Relaxed surfaces of La5Pd5Cu2 (C2/m)

Miller indices refer to the conventional cell with roughly a = 15.6 Å, b = 4.2 Å, c = 11.4 Å, beta = 129.2°. A slab's termination, or an adsorbate's site, needn't be the most stable one. Unless it was free, the lattice is the bulk crystal's, which may come from another functional.

A (101) slab (6 Cu, 15 La and 15 Pd atoms), relaxed in RPBE with the first 12 atoms held:
36
Lattice="4.1807 0 0 0 24.747 0 0 0 22.5539" pbc="T T F"
Cu 2.09 10.62 10.685
Pd 0 20.704 10.724
Pd 0 0.288 10.869
La 2.09 7.46 11.145
La 0 17.449 11.146
La 2.09 2.75 11.277
Pd 2.09 15.124 11.277
La 0 12.799 11.408
La 2.09 22.787 11.409
Pd 0 5.213 11.685
Pd 0 9.543 11.83
Cu 2.09 19.628 11.868
Cu 0 18.012 7.985
Pd 2.09 3.37 8.148
La 2.09 0.032 8.286
Pd 2.09 7.785 8.284
La 0 14.761 8.299
La 2.09 20.25 8.55
La 0 5.408 8.557
La 0 10.104 8.569
Pd 0 22.759 8.824
Pd 2.09 16.81 8.923
Cu 0 2.153 8.965
Pd 2.09 12.647 9.012
Pd 2.09 17.601 13.541
Cu 0 3.348 13.589
Pd 2.09 13.438 13.631
Pd 0 7.488 13.73
La 0 0.092 13.997
La 2.09 9.998 14.004
La 0 20.144 13.985
La 2.09 5.469 14.268
La 0 15.487 14.255
Pd 2.09 22.463 14.27
Pd 2.09 2.131 14.406
Cu 0 12.236 14.569

A (101) slab (6 Cu, 15 La and 15 Pd atoms), relaxed in RPBE with the first 19 atoms held:
36
Lattice="4.1807 0 0 0 24.747 0 0 0 22.5539" pbc="T T F"
Cu 0 18.012 6.735
Pd 2.09 3.37 6.898
La 2.09 0.032 7.036
Pd 2.09 7.785 7.034
La 0 14.761 7.049
La 0 5.408 7.307
La 0 10.104 7.319
La 2.09 20.25 7.3
Pd 0 22.759 7.574
Cu 0 2.153 7.715
Pd 2.09 16.81 7.673
Pd 2.09 12.647 7.762
Cu 2.09 10.62 9.435
Pd 0 20.704 9.474
Pd 0 0.288 9.619
La 2.09 7.46 9.895
La 0 17.449 9.896
La 2.09 2.75 10.027
Pd 2.09 15.124 10.027
La 2.09 22.833 10.177
La 0 12.839 10.258
Pd 0 5.225 10.477
Pd 0 9.674 10.597
Cu 2.09 19.665 10.592
Pd 2.09 17.648 12.295
Cu 0 3.356 12.355
Pd 0 7.538 12.443
Pd 2.09 13.505 12.449
La 0 20.17 12.724
La 0 0.114 12.776
La 2.09 10.041 12.765
La 2.09 5.493 13.012
Pd 2.09 22.494 13.034
La 0 15.558 13.059
Pd 2.09 2.149 13.177
Cu 0 12.291 13.383

A (101) slab with C added as an adsorbate (1 C, 12 Cu, 30 La and 30 Pd atoms), relaxed in RPBE with the first 38 atoms held:
73
Lattice="8.3614 0 0 0 24.747 0 0 0 22.5539" pbc="T T F"
Cu 0 18.012 6.735
Cu 4.181 18.012 6.735
Pd 2.09 3.37 6.898
Pd 6.271 3.37 6.898
La 2.09 0.032 7.036
La 6.271 0.032 7.036
Pd 2.09 7.785 7.034
Pd 6.271 7.785 7.034
La 0 14.761 7.049
La 4.181 14.761 7.049
La 0 5.408 7.307
La 4.181 5.408 7.307
La 0 10.104 7.319
La 4.181 10.104 7.319
La 2.09 20.25 7.3
La 6.271 20.25 7.3
Pd 0 22.759 7.574
Pd 4.181 22.759 7.574
Cu 0 2.153 7.715
Cu 4.181 2.153 7.715
Pd 2.09 16.81 7.673
Pd 6.271 16.81 7.673
Pd 2.09 12.647 7.762
Pd 6.271 12.647 7.762
Cu 2.09 10.62 9.435
Cu 6.271 10.62 9.435
Pd 0 20.704 9.474
Pd 4.181 20.704 9.474
Pd 0 0.288 9.619
Pd 4.181 0.288 9.619
La 2.09 7.46 9.895
La 6.271 7.46 9.895
La 0 17.449 9.896
La 4.181 17.449 9.896
La 2.09 2.75 10.027
La 6.271 2.75 10.027
Pd 2.09 15.124 10.027
Pd 6.271 15.124 10.027
La 0.006 12.836 10.232
La 4.174 12.836 10.232
La 2.091 22.814 10.215
La 6.271 22.816 10.226
Pd 0.002 5.246 10.459
Pd 4.179 5.246 10.459
Pd 0.001 9.674 10.589
Pd 4.18 9.674 10.589
Cu 6.272 19.657 10.631
Cu 2.089 19.696 10.697
Pd 2.09 17.221 12.143
Cu 4.185 3.412 12.345
Cu 8.359 3.412 12.345
Pd 6.271 17.564 12.277
Pd 0.002 7.548 12.442
Pd 4.179 7.548 12.442
Pd 6.271 13.411 12.428
Pd 2.09 13.49 12.431
C 2.091 19.167 12.669
La 0.004 0.188 12.778
La 4.179 0.188 12.777
La 6.271 10.043 12.755
La 2.09 10.057 12.769
La 0.01 20.193 12.912
La 4.172 20.199 12.903
La 2.091 5.519 13.026
La 6.272 5.516 13.03
La 4.252 15.466 13.092
La 8.289 15.465 13.092
Pd 6.277 22.722 13.094
Pd 2.093 22.781 13.099
Pd 2.091 2.25 13.202
Pd 6.272 2.228 13.198
Cu 0.022 12.259 13.392
Cu 4.158 12.259 13.392

A (101) slab with C added as an adsorbate (1 C, 12 Cu, 30 La and 30 Pd atoms), relaxed in RPBE with the first 38 atoms held:
73
Lattice="8.3614 0 0 0 24.747 0 0 0 22.5539" pbc="T T F"
Cu 0 18.012 6.735
Cu 4.181 18.012 6.735
Pd 2.09 3.37 6.898
Pd 6.271 3.37 6.898
La 2.09 0.032 7.036
La 6.271 0.032 7.036
Pd 2.09 7.785 7.034
Pd 6.271 7.785 7.034
La 0 14.761 7.049
La 4.181 14.761 7.049
La 0 5.408 7.307
La 4.181 5.408 7.307
La 0 10.104 7.319
La 4.181 10.104 7.319
La 2.09 20.25 7.3
La 6.271 20.25 7.3
Pd 0 22.759 7.574
Pd 4.181 22.759 7.574
Cu 0 2.153 7.715
Cu 4.181 2.153 7.715
Pd 2.09 16.81 7.673
Pd 6.271 16.81 7.673
Pd 2.09 12.647 7.762
Pd 6.271 12.647 7.762
Cu 2.09 10.62 9.435
Cu 6.271 10.62 9.435
Pd 0 20.704 9.474
Pd 4.181 20.704 9.474
Pd 0 0.288 9.619
Pd 4.181 0.288 9.619
La 2.09 7.46 9.895
La 6.271 7.46 9.895
La 0 17.449 9.896
La 4.181 17.449 9.896
La 2.09 2.75 10.027
La 6.271 2.75 10.027
Pd 2.09 15.124 10.027
Pd 6.271 15.124 10.027
La 2.089 22.834 10.188
La 6.272 22.834 10.188
La 0 12.851 10.251
La 4.181 12.851 10.269
Pd 0 5.227 10.465
Pd 4.181 5.227 10.471
Pd 0 9.679 10.595
Pd 4.181 9.669 10.584
Cu 2.105 19.672 10.578
Cu 6.256 19.672 10.578
Cu 0 3.369 12.343
Cu 4.181 3.365 12.354
Pd 0 7.528 12.425
Pd 4.181 7.53 12.434
Pd 2.127 13.466 12.423
Pd 6.234 13.467 12.424
Pd 2.208 17.687 12.363
Pd 6.152 17.687 12.362
C 8.359 17.712 12.452
La 4.181 20.122 12.735
La 0 0.12 12.795
La 4.181 0.129 12.782
La 2.098 10.047 12.758
La 6.263 10.047 12.758
La 0 20.091 12.788
La 2.091 5.484 13.014
La 6.271 5.484 13.014
Pd 2.146 22.603 13.047
Pd 6.214 22.603 13.047
La 4.18 15.639 13.067
Pd 2.086 2.171 13.187
Pd 6.276 2.171 13.187
La 0 15.488 13.236
Cu 0 12.228 13.322
Cu 4.18 12.279 13.425

A (101) slab with C added as an adsorbate (1 C, 12 Cu, 30 La and 30 Pd atoms), relaxed in RPBE with the first 38 atoms held:
73
Lattice="8.3614 0 0 0 24.747 0 0 0 22.5539" pbc="T T F"
Cu 0 18.012 6.735
Cu 4.181 18.012 6.735
Pd 2.09 3.37 6.898
Pd 6.271 3.37 6.898
La 2.09 0.032 7.036
La 6.271 0.032 7.036
Pd 2.09 7.785 7.034
Pd 6.271 7.785 7.034
La 0 14.761 7.049
La 4.181 14.761 7.049
La 0 5.408 7.307
La 4.181 5.408 7.307
La 0 10.104 7.319
La 4.181 10.104 7.319
La 2.09 20.25 7.3
La 6.271 20.25 7.3
Pd 0 22.759 7.574
Pd 4.181 22.759 7.574
Cu 0 2.153 7.715
Cu 4.181 2.153 7.715
Pd 2.09 16.81 7.673
Pd 6.271 16.81 7.673
Pd 2.09 12.647 7.762
Pd 6.271 12.647 7.762
Cu 2.09 10.62 9.435
Cu 6.271 10.62 9.435
Pd 0 20.704 9.474
Pd 4.181 20.704 9.474
Pd 0 0.288 9.619
Pd 4.181 0.288 9.619
La 2.09 7.46 9.895
La 6.271 7.46 9.895
La 0 17.449 9.896
La 4.181 17.449 9.896
La 2.09 2.75 10.027
La 6.271 2.75 10.027
Pd 2.09 15.124 10.027
Pd 6.271 15.124 10.027
La 0 12.845 10.249
La 2.086 22.834 10.173
La 6.276 22.834 10.173
La 4.181 12.838 10.253
Pd 0 5.2 10.489
Pd 4.181 5.212 10.493
Pd 4.181 9.698 10.55
Pd 0 9.727 10.577
Cu 2.091 19.668 10.597
Cu 6.271 19.668 10.597
Cu 4.181 3.235 12.267
Pd 0 7.613 12.31
Pd 2.089 17.632 12.286
Pd 6.272 17.632 12.286
Pd 4.181 7.622 12.424
Pd 2.085 13.503 12.449
Pd 6.276 13.503 12.449
Cu 0 3.455 12.581
C 0 5.513 12.659
La 0 20.131 12.733
La 4.181 20.151 12.729
La 4.181 0.037 12.798
La 0 0.138 12.77
La 2.084 10.031 12.783
La 6.277 10.031 12.783
Pd 2.081 22.464 13.028
Pd 6.28 22.464 13.028
La 4.181 15.545 13.065
La 0 15.553 13.07
Pd 2.104 2.089 13.189
Pd 6.257 2.089 13.189
La 2.239 5.381 13.291
La 6.122 5.381 13.291
Cu 0 12.277 13.385
Cu 4.181 12.282 13.355

A (101) slab (12 Cu, 30 La and 30 Pd atoms), relaxed in RPBE with the first 38 atoms held:
72
Lattice="8.3614 0 0 0 24.747 0 0 0 22.5539" pbc="T T F"
Cu 0 18.012 6.735
Cu 4.181 18.012 6.735
Pd 2.09 3.37 6.898
Pd 6.271 3.37 6.898
La 2.09 0.032 7.036
La 6.271 0.032 7.036
Pd 2.09 7.785 7.034
Pd 6.271 7.785 7.034
La 0 14.761 7.049
La 4.181 14.761 7.049
La 0 5.408 7.307
La 4.181 5.408 7.307
La 0 10.104 7.319
La 4.181 10.104 7.319
La 2.09 20.25 7.3
La 6.271 20.25 7.3
Pd 0 22.759 7.574
Pd 4.181 22.759 7.574
Cu 0 2.153 7.715
Cu 4.181 2.153 7.715
Pd 2.09 16.81 7.673
Pd 6.271 16.81 7.673
Pd 2.09 12.647 7.762
Pd 6.271 12.647 7.762
Cu 2.09 10.62 9.435
Cu 6.271 10.62 9.435
Pd 0 20.704 9.474
Pd 4.181 20.704 9.474
Pd 0 0.288 9.619
Pd 4.181 0.288 9.619
La 2.09 7.46 9.895
La 6.271 7.46 9.895
La 0 17.449 9.896
La 4.181 17.449 9.896
La 2.09 2.75 10.027
La 6.271 2.75 10.027
Pd 2.09 15.124 10.027
Pd 6.271 15.124 10.027
La 2.09 22.837 10.173
La 6.271 22.837 10.172
La 0 12.836 10.254
La 4.18 12.836 10.254
Pd 0 5.227 10.476
Pd 4.181 5.227 10.476
Pd 0 9.675 10.598
Pd 4.18 9.675 10.598
Cu 2.09 19.668 10.592
Cu 6.271 19.668 10.593
Pd 2.09 17.642 12.288
Pd 6.271 17.632 12.28
Cu 0 3.358 12.355
Cu 4.18 3.357 12.355
Pd 0 7.539 12.443
Pd 4.181 7.539 12.443
Pd 2.09 13.489 12.447
Pd 6.271 13.515 12.449
La 0 20.16 12.723
La 4.181 20.16 12.723
La -0.001 0.109 12.782
La 4.181 0.109 12.781
La 6.271 10.05 12.765
La 2.09 10.053 12.763
La 2.09 5.487 13.009
La 6.271 5.486 13.009
Pd 2.09 22.488 13.026
Pd 6.271 22.487 13.025
La 0 15.552 13.06
La 4.181 15.552 13.06
Pd 2.09 2.147 13.179
Pd 6.271 2.147 13.177
Cu 4.187 12.289 13.382
Cu 8.355 12.289 13.382

A (101) slab with CH3 added as an adsorbate (1 C, 12 Cu, 3 H, 30 La and 30 Pd atoms), relaxed in RPBE with the first 38 atoms held:
76
Lattice="8.3614 0 0 0 24.747 0 0 0 22.5539" pbc="T T F"
Cu 0 18.012 6.735
Cu 4.181 18.012 6.735
Pd 2.09 3.37 6.898
Pd 6.271 3.37 6.898
La 2.09 0.032 7.036
La 6.271 0.032 7.036
Pd 2.09 7.785 7.034
Pd 6.271 7.785 7.034
La 0 14.761 7.049
La 4.181 14.761 7.049
La 0 5.408 7.307
La 4.181 5.408 7.307
La 0 10.104 7.319
La 4.181 10.104 7.319
La 2.09 20.25 7.3
La 6.271 20.25 7.3
Pd 0 22.759 7.574
Pd 4.181 22.759 7.574
Cu 0 2.153 7.715
Cu 4.181 2.153 7.715
Pd 2.09 16.81 7.673
Pd 6.271 16.81 7.673
Pd 2.09 12.647 7.762
Pd 6.271 12.647 7.762
Cu 2.09 10.62 9.435
Cu 6.271 10.62 9.435
Pd 0 20.704 9.474
Pd 4.181 20.704 9.474
Pd 0 0.288 9.619
Pd 4.181 0.288 9.619
La 2.09 7.46 9.895
La 6.271 7.46 9.895
La 0 17.449 9.896
La 4.181 17.449 9.896
La 2.09 2.75 10.027
La 6.271 2.75 10.027
Pd 2.09 15.124 10.027
Pd 6.271 15.124 10.027
La 0 12.858 10.237
La 2.09 22.837 10.171
La 6.271 22.837 10.171
La 4.181 12.842 10.256
Pd 0 5.191 10.439
Pd 4.181 5.223 10.484
Pd 0 9.686 10.615
Pd 4.181 9.691 10.614
Cu 2.09 19.668 10.594
Cu 6.272 19.668 10.594
Pd 0 7.454 12.332
Pd 2.099 17.629 12.277
Pd 6.263 17.629 12.277
Cu 4.181 3.335 12.352
Cu 0 3.353 12.35
Pd 4.181 7.552 12.44
Pd 2.032 13.491 12.424
Pd 6.329 13.491 12.424
La 0 20.15 12.722
La 4.181 20.161 12.72
La 0 0.102 12.783
La 4.181 0.097 12.787
La 2.035 10.102 12.828
La 6.327 10.102 12.828
La 2.115 5.471 12.999
La 6.247 5.471 12.999
Pd 2.088 22.48 13.026
Pd 6.273 22.48 13.026
La 0 15.506 13.07
La 4.181 15.531 13.059
Pd 2.085 2.138 13.183
Pd 6.276 2.138 13.183
Cu 4.181 12.315 13.325
Cu 0 12.178 13.529
H 0 9.517 14.772
C 0 10.622 14.935
H 0.875 10.827 15.582
H 7.487 10.827 15.582

A (101) slab with CH3 added as an adsorbate (1 C, 12 Cu, 3 H, 30 La and 30 Pd atoms), relaxed in RPBE with the first 38 atoms held:
76
Lattice="8.3614 0 0 0 24.747 0 0 0 22.5539" pbc="T T F"
Cu 0 18.012 6.735
Cu 4.181 18.012 6.735
Pd 2.09 3.37 6.898
Pd 6.271 3.37 6.898
La 2.09 0.032 7.036
La 6.271 0.032 7.036
Pd 2.09 7.785 7.034
Pd 6.271 7.785 7.034
La 0 14.761 7.049
La 4.181 14.761 7.049
La 0 5.408 7.307
La 4.181 5.408 7.307
La 0 10.104 7.319
La 4.181 10.104 7.319
La 2.09 20.25 7.3
La 6.271 20.25 7.3
Pd 0 22.759 7.574
Pd 4.181 22.759 7.574
Cu 0 2.153 7.715
Cu 4.181 2.153 7.715
Pd 2.09 16.81 7.673
Pd 6.271 16.81 7.673
Pd 2.09 12.647 7.762
Pd 6.271 12.647 7.762
Cu 2.09 10.62 9.435
Cu 6.271 10.62 9.435
Pd 0 20.704 9.474
Pd 4.181 20.704 9.474
Pd 0 0.288 9.619
Pd 4.181 0.288 9.619
La 2.09 7.46 9.895
La 6.271 7.46 9.895
La 0 17.449 9.896
La 4.181 17.449 9.896
La 2.09 2.75 10.027
La 6.271 2.75 10.027
Pd 2.09 15.124 10.027
Pd 6.271 15.124 10.027
La 2.091 22.836 10.171
La 6.27 22.837 10.172
La 0 12.848 10.254
La 4.181 12.842 10.252
Pd 4.179 5.248 10.444
Pd 0.001 5.198 10.483
Pd 0 9.733 10.566
Pd 4.181 9.662 10.584
Cu 2.09 19.669 10.596
Cu 6.271 19.67 10.596
Cu 0 3.235 12.267
Pd 0.003 7.576 12.274
Pd 2.09 17.635 12.285
Pd 6.271 17.635 12.285
Cu 4.178 3.477 12.378
Pd 4.174 7.501 12.442
Pd 2.089 13.506 12.449
Pd 6.273 13.506 12.449
La 2.119 10.063 12.743
La 6.242 10.066 12.74
La 0 20.154 12.727
La 4.181 20.155 12.727
La 0 0.075 12.8
La 4.179 0.126 12.76
Pd 2.096 22.481 13.027
Pd 6.264 22.481 13.027
Pd 2.135 2.138 13.135
Pd 6.223 2.136 13.133
La 0 15.555 13.068
La 4.181 15.556 13.065
La 1.88 5.468 13.209
La 6.482 5.461 13.227
Cu 0 12.276 13.374
Cu 4.181 12.297 13.386
C 8.283 5.332 15.221
H 7.706 4.434 15.534
H 7.76 6.223 15.636
H 0.842 5.262 15.839

A (001) slab with La beyond the crystal's formula (4 Cu, 11 La and 10 Pd atoms), relaxed in r2SCAN:
25
Lattice="4.1035 0 0 -2.0518 7.7283 0 0 0 33.4301" pbc="T T F"
La 0 0.488 8.106
La 0 4.424 9.2
Pd 2.052 2.195 9.358
Cu 0 7.38 10.057
Pd 2.052 5.946 10.648
La 0 1.422 11.625
Pd 2.052 3.586 12.244
La 0 5.694 12.939
Pd 2.052 1.147 13.805
Cu 2.052 7.461 14.417
La 0 2.824 15.165
Pd 2.052 5.061 15.438
La 0 7.158 16.715
Pd 0 1.525 17.992
La 2.052 3.763 18.265
Cu 2.052 6.854 19.013
Pd 0 5.44 19.625
La 2.052 0.892 20.491
Pd 0 3.001 21.187
La 2.052 5.165 21.805
Pd 0 0.641 22.782
Cu 0 6.935 23.374
Pd 0 4.392 24.072
La 2.052 2.163 24.23
La 2.052 6.099 25.324

A (001) slab with La2Pd beyond the crystal's formula (2 Cu, 7 La and 6 Pd atoms), relaxed in r2SCAN:
15
Lattice="4.1035 0 0 -2.0518 7.7283 0 0 0 25.9925" pbc="T T F"
La 2.052 2.397 7.973
Pd 0 4.218 9.085
La 2.052 6.341 9.133
Pd 0 1.582 9.94
Cu 2.052 0.284 10.601
La 2.052 3.381 11.474
Pd 0 5.655 11.679
La 0 0 12.996
Pd 2.052 2.074 14.314
La 0 4.347 14.518
Cu 0 7.444 15.392
Pd 2.052 6.146 16.053
La 0 1.387 16.86
Pd 2.052 3.51 16.907
La 0 5.331 18.02

A (001) slab with Cu2La4 beyond the crystal's formula (6 Cu, 14 La and 10 Pd atoms), relaxed in r2SCAN:
30
Lattice="4.1035 0 0 0 15.4566 0 0 0 25.9925" pbc="T T F"
La 2.052 2.386 7.999
La 0 10.134 7.966
Pd 2.052 11.948 9.077
La 2.052 6.353 9.206
La 0 14.071 9.156
Cu 0 4.156 9.262
Pd 0 1.617 9.919
Pd 2.052 9.323 9.943
Cu 2.052 0.295 10.597
Cu 0 8.043 10.617
La 2.052 3.364 11.486
La 0 11.109 11.474
Pd 0 5.637 11.601
Pd 2.052 13.39 11.665
La 0 0 12.996
La 2.052 7.728 12.996
Pd 2.052 2.067 14.328
Pd 0 9.819 14.392
La 0 4.348 14.519
La 2.052 12.093 14.506
Cu 0 7.414 15.376
Cu 2.052 15.162 15.395
Pd 2.052 6.133 16.049
Pd 0 13.839 16.074
Cu 0 11.3 16.73
La 0 1.385 16.836
La 2.052 9.104 16.786
Pd 2.052 3.509 16.916
La 0 5.322 18.027
La 2.052 13.071 17.994

A (001) slab (8 Cu, 20 La and 20 Pd atoms), relaxed in r2SCAN:
48
Lattice="4.1035 0 0 0 15.4566 0 0 0 33.4301" pbc="T T F"
La 0 0.403 8.14
La 2.052 12.089 8.891
Pd 2.052 2.137 9.408
La 0 4.461 9.387
Cu 0 7.804 9.989
Cu 2.052 14.988 10.038
Pd 0 10.561 10.071
Pd 0 13.413 10.506
Pd 2.052 6.189 10.644
La 0 1.387 11.61
La 2.052 9.182 11.635
Pd 2.052 3.645 12.077
Pd 0 11.379 12.759
La 2.052 13.462 12.83
La 0 5.777 12.872
Pd 2.052 1.171 13.782
Pd 0 8.81 13.896
Cu 2.052 7.449 14.44
Cu 0 15.202 14.404
La 0 2.849 15.107
La 2.052 10.587 15.219
Pd 2.052 5.05 15.387
Pd 0 12.809 15.427
La 0 7.158 16.715
La 2.052 14.886 16.715
Pd 0 1.506 18.003
Pd 2.052 9.265 18.043
La 2.052 3.728 18.211
La 0 11.466 18.324
Cu 2.052 6.866 18.99
Cu 0 14.57 19.026
Pd 0 5.505 19.534
Pd 2.052 13.144 19.648
La 2.052 0.853 20.601
La 0 8.538 20.558
Pd 0 2.936 20.672
Pd 2.052 10.67 21.353
La 2.052 5.133 21.795
La 0 12.928 21.821
Pd 2.052 8.126 22.787
Pd 0 0.902 22.924
Pd 0 3.754 23.359
Cu 0 6.511 23.441
Cu 2.052 14.783 23.392
La 0 9.854 24.043
Pd 2.052 12.178 24.022
La 2.052 2.226 24.539
La 0 13.912 25.29

A (001) slab with La9Pd7 beyond the crystal's formula (6 Cu, 24 La and 22 Pd atoms), relaxed in r2SCAN:
52
Lattice="7.996 0 0 2.1059 7.9323 0 0 0 34.8876" pbc="T T F"
La 3.668 5.398 8.016
La 2.467 1.475 8.248
La 7.483 4.401 9.246
La 6.395 0.415 9.262
Pd 4.774 3.005 9.284
Pd 5.846 6.916 9.286
Pd 2.23 4.107 10.166
Pd 3.098 7.266 10.15
Cu 0.741 1.94 10.58
La 3.577 1.159 11.558
La 4.692 5.126 11.58
Pd 6.399 2.534 11.679
Pd 7.474 6.527 11.718
La 8.927 4.036 12.96
La 9.983 7.928 12.96
Pd 2.499 1.451 14.267
Pd 3.584 5.419 14.334
La 5.236 2.837 14.6
La 6.32 6.828 14.598
Cu 8.177 2.072 15.246
Cu 9.243 6.041 15.293
Pd 7.383 4.402 15.928
Pd 6.333 0.448 15.956
La 2.404 3.595 16.703
La 3.471 7.58 16.701
Pd 5.029 5.03 17.414
Pd 3.995 1.066 17.473
La 6.62 2.5 18.185
La 7.658 6.448 18.186
Pd 2.691 5.648 18.931
Pd 1.64 1.694 18.959
Cu 7.777 0.055 19.594
Cu 8.843 4.023 19.641
La 3.788 3.259 20.288
La 4.81 7.2 20.29
Pd 5.44 0.676 20.554
Pd 6.525 4.645 20.62
La 8.092 2.059 21.927
La 9.142 6.1 21.927
Pd 2.625 3.562 23.208
Pd 3.656 7.501 23.17
La 4.332 0.97 23.308
La 5.447 4.936 23.33
Cu 8.283 4.155 24.308
Pd 6.794 1.989 24.721
Pd 8.031 6.762 24.737
La 1.54 1.695 25.642
Pd 4.25 3.091 25.603
La 2.629 5.681 25.625
Pd 5.284 7.112 25.602
La 6.557 4.621 26.639
La 5.356 0.697 26.872
